Relaxed structures from a DFT study of interstitial O at the asymmetric 35.4° grain boundary (1 -4 1)/(-11 -4 5) (Σ27) in bcc Mo

They can include metastable forms and reference structures, such as a clean host or a free molecule. Learned potentials proposed many of the starting structures, and made any amorphous part.

The boundary with its guests taken out again (Mo248), relaxed in r2SCAN:
248
Lattice="10.4499 0 -0.0091 0.475 12.0915 0.0088 -4.5136 2.1973 31.155" pbc="T T T"
Mo 3.099 3.474 0.323
Mo 8.324 3.474 0.324
Mo 4.978 7.496 0.408
Mo 10.203 7.496 0.408
Mo 1.662 11.531 0.382
Mo 6.887 11.531 0.382
Mo 0.249 2.351 1.079
Mo 5.474 2.351 1.079
Mo 2.128 6.385 1.133
Mo 7.353 6.385 1.134
Mo 4.036 10.399 1.165
Mo 9.261 10.399 1.165
Mo 2.615 1.228 1.817
Mo 7.84 1.228 1.817
Mo 4.501 5.269 1.83
Mo 9.726 5.269 1.83
Mo 1.173 9.283 1.911
Mo 6.398 9.283 1.911
Mo 1.657 4.154 2.531
Mo 6.882 4.154 2.531
Mo 0.243 12.2 2.594
Mo 5.468 12.2 2.594
Mo 3.537 8.166 2.657
Mo 8.762 8.166 2.657
Mo 4.05 3.038 3.269
Mo 9.275 3.038 3.269
Mo 0.669 7.053 3.383
Mo 5.894 7.053 3.383
Mo 2.61 11.069 3.358
Mo 7.835 11.07 3.358
Mo 1.254 1.906 4.022
Mo 6.479 1.906 4.022
Mo 3.042 5.965 4.093
Mo 8.267 5.965 4.093
Mo 4.99 9.925 4.16
Mo 10.215 9.925 4.16
Mo 3.598 0.808 4.757
Mo 8.823 0.807 4.757
Mo 0.169 4.823 4.756
Mo 5.394 4.823 4.756
Mo 2.07 8.775 4.935
Mo 7.295 8.775 4.934
Mo 2.645 3.857 5.412
Mo 7.87 3.857 5.412
Mo 1.247 11.777 5.525
Mo 6.472 11.777 5.525
Mo 4.413 7.625 5.712
Mo 9.639 7.625 5.712
Mo -0.041 2.572 6.113
Mo 5.184 2.572 6.112
Mo 3.475 10.494 6.247
Mo 8.7 10.494 6.247
Mo 1.343 6.302 6.422
Mo 6.568 6.302 6.422
Mo 7.85 2.149 7.11
Mo 2.624 2.15 7.109
Mo 0.867 9.746 7.34
Mo 6.092 9.745 7.34
Mo -0.391 12.247 7.528
Mo 4.834 12.248 7.527
Mo 3.982 5.139 7.593
Mo 9.208 5.139 7.593
Mo 2.731 7.793 7.787
Mo 7.956 7.792 7.787
Mo 0.037 2.934 8.495
Mo 5.262 2.934 8.495
Mo 1.938 12.538 8.565
Mo 7.163 12.538 8.565
Mo -0.229 7.953 8.892
Mo 4.996 7.953 8.891
Mo 3.419 10.337 8.913
Mo 8.644 10.337 8.913
Mo 1.139 5.674 9.138
Mo 6.364 5.674 9.138
Mo 2.464 3.399 9.509
Mo 7.689 3.399 9.508
Mo -1.371 1.083 9.875
Mo 3.854 1.083 9.875
Mo 0.578 10.805 10.035
Mo 5.803 10.805 10.035
Mo 2.022 8.521 10.248
Mo 7.247 8.521 10.248
Mo 3.474 6.228 10.394
Mo 8.699 6.228 10.394
Mo -0.386 3.958 10.758
Mo 4.839 3.958 10.757
Mo 1.034 1.575 11.049
Mo 6.259 1.575 11.049
Mo 2.939 11.357 11.298
Mo 8.164 11.357 11.298
Mo -0.825 9.028 11.49
Mo 4.4 9.028 11.49
Mo 0.603 6.743 11.682
Mo 5.828 6.743 11.682
Mo 1.999 4.444 11.958
Mo 7.224 4.444 11.958
Mo 3.414 2.134 12.253
Mo 8.639 2.134 12.253
Mo 0.094 11.875 12.513
Mo 5.318 11.875 12.513
Mo 1.538 9.562 12.738
Mo 6.762 9.562 12.738
Mo 2.967 7.254 12.943
Mo 8.192 7.254 12.943
Mo -0.845 4.975 13.2
Mo 4.38 4.976 13.2
Mo 0.566 2.651 13.471
Mo 5.791 2.651 13.471
Mo 2.475 12.412 13.742
Mo 7.7 12.413 13.742
Mo -1.316 10.083 13.98
Mo 3.909 10.083 13.98
Mo 0.112 7.783 14.209
Mo 5.337 7.783 14.209
Mo 1.529 5.489 14.437
Mo 6.754 5.489 14.436
Mo 2.945 3.178 14.696
Mo 8.17 3.178 14.696
Mo -0.374 12.938 14.961
Mo 4.851 12.938 14.961
Mo 1.063 10.613 15.216
Mo 6.288 10.613 15.216
Mo 2.481 8.305 15.46
Mo 7.706 8.305 15.46
Mo -1.322 6.008 15.689
Mo 3.903 6.008 15.689
Mo 0.096 3.699 15.933
Mo 5.321 3.699 15.933
Mo 1.533 1.374 16.188
Mo 6.758 1.374 16.189
Mo -1.786 11.134 16.453
Mo 3.439 11.134 16.453
Mo -0.37 8.824 16.713
Mo 4.855 8.824 16.713
Mo 1.047 6.53 16.941
Mo 6.272 6.53 16.941
Mo 2.475 4.229 17.17
Mo 7.7 4.229 17.17
Mo -1.316 1.9 17.407
Mo 3.909 1.9 17.407
Mo 0.593 11.662 17.678
Mo 5.818 11.662 17.679
Mo 2.004 9.337 17.95
Mo 7.229 9.337 17.95
Mo -1.808 7.058 18.207
Mo 3.417 7.058 18.207
Mo -0.378 4.75 18.411
Mo 4.847 4.75 18.411
Mo 1.066 2.437 18.636
Mo 6.291 2.437 18.636
Mo -2.255 12.178 18.896
Mo 2.97 12.178 18.896
Mo -0.84 9.869 19.192
Mo 4.385 9.869 19.192
Mo 0.556 7.57 19.468
Mo 5.782 7.57 19.468
Mo 1.984 5.285 19.659
Mo 7.209 5.285 19.659
Mo -1.78 2.955 19.852
Mo 3.445 2.955 19.852
Mo 0.125 12.737 20.1
Mo 5.35 12.737 20.1
Mo 1.545 10.355 20.392
Mo 6.77 10.355 20.392
Mo -2.315 8.085 20.756
Mo 2.91 8.085 20.755
Mo -0.863 5.791 20.901
Mo 4.362 5.791 20.901
Mo 0.581 3.507 21.114
Mo 5.806 3.507 21.114
Mo 2.53 13.229 21.274
Mo 7.755 13.23 21.274
Mo -1.305 10.914 21.641
Mo 3.92 10.913 21.641
Mo 0.02 8.638 22.011
Mo 5.245 8.638 22.011
Mo -2.26 3.976 22.237
Mo 2.965 3.976 22.236
Mo 1.388 6.359 22.258
Mo 6.613 6.359 22.258
Mo -0.779 1.774 22.584
Mo 4.446 1.774 22.585
Mo 1.122 11.378 22.655
Mo 6.347 11.379 22.654
Mo -1.572 6.52 23.363
Mo 3.653 6.519 23.363
Mo 1.55 2.064 23.622
Mo 6.775 2.065 23.622
Mo -2.824 9.173 23.556
Mo 2.402 9.173 23.556
Mo 0.292 4.567 23.809
Mo 5.517 4.567 23.809
Mo -1.466 12.163 24.039
Mo 3.76 12.162 24.04
Mo -0.184 8.01 24.728
Mo 5.041 8.011 24.727
Mo -2.316 3.819 24.903
Mo 2.909 3.818 24.903
Mo 1.201 11.74 25.037
Mo 6.425 11.741 25.036
Mo -3.254 6.687 25.437
Mo 1.971 6.687 25.437
Mo -0.088 2.535 25.624
Mo 5.137 2.535 25.624
Mo -1.486 10.455 25.737
Mo 3.739 10.455 25.738
Mo -0.911 5.538 26.215
Mo 4.314 5.538 26.215
Mo 0.99 9.489 26.393
Mo 6.215 9.49 26.393
Mo -2.439 13.505 26.393
Mo 2.786 13.505 26.393
Mo 1.395 4.387 26.989
Mo 6.619 4.387 26.98
Mo -1.883 8.348 27.056
Mo 3.342 8.348 27.056
Mo -0.095 12.407 27.127
Mo 5.13 12.407 27.128
Mo -1.451 3.243 27.792
Mo 3.774 3.243 27.792
Mo 0.49 7.259 27.766
Mo 5.715 7.259 27.766
Mo -2.891 11.275 27.88
Mo 2.334 11.275 27.881
Mo -2.378 6.146 28.492
Mo 2.847 6.146 28.493
Mo 0.916 2.113 28.555
Mo 6.141 2.113 28.555
Mo -0.498 10.158 28.618
Mo 4.727 10.158 28.618
Mo -0.014 5.03 29.238
Mo 5.211 5.03 29.238
Mo -3.342 9.043 29.319
Mo 1.883 9.044 29.32
Mo -1.456 13.084 29.332
Mo 3.769 13.084 29.332
Mo -2.877 3.913 29.985
Mo 2.348 3.913 29.985
Mo -0.969 7.927 30.016
Mo 4.256 7.927 30.016
Mo 0.91 11.961 30.07
Mo 6.135 11.961 30.07
Mo -3.819 6.816 30.741
Mo 1.406 6.816 30.741
Mo -0.503 2.782 30.767
Mo 4.722 2.782 30.768
Mo -1.94 10.838 30.826
Mo 3.285 10.838 30.826
